Relaxed structures from a DFT study of gaseous SiFCl2I; name: dichlorofluoroiodosilane

They can include metastable forms and fragments. An ion may have rearranged or come apart. Learned potentials proposed many of the starting structures.

The neutral form of SiFCl2I (2 Cl, 1 F, 1 I and 1 Si atoms, singlet), relaxed in ωB97X-D3(BJ):
5
pbc="F F F"
Si 0.014 0.103 -0.019
F -0.129 1.271 -1.078
Cl -1.099 0.584 1.594
Cl 1.957 -0.03 0.505
I -0.744 -1.928 -1.003

The cation of SiFCl2I (2 Cl, 1 F, 1 I and 1 Si atoms, charge +1, doublet), relaxed in ωB97X-D3(BJ):
5
pbc="F F F"
Si 0.122 0.248 0.009
F 0.08 1.086 -1.305
Cl -1.251 0.761 1.34
Cl 1.943 -0.121 0.658
I -0.895 -1.974 -0.702

The anion of SiFCl2I (2 Cl, 1 F, 1 I and 1 Si atoms, charge -1, doublet), relaxed in ωB97X-D3(BJ):
5
pbc="F F F"
Si 0.223 -0.138 0.005
F 0.009 1.055 -1.072
Cl -0.985 0.495 1.616
Cl 2.202 0.479 0.71
I -1.449 -1.89 -1.259
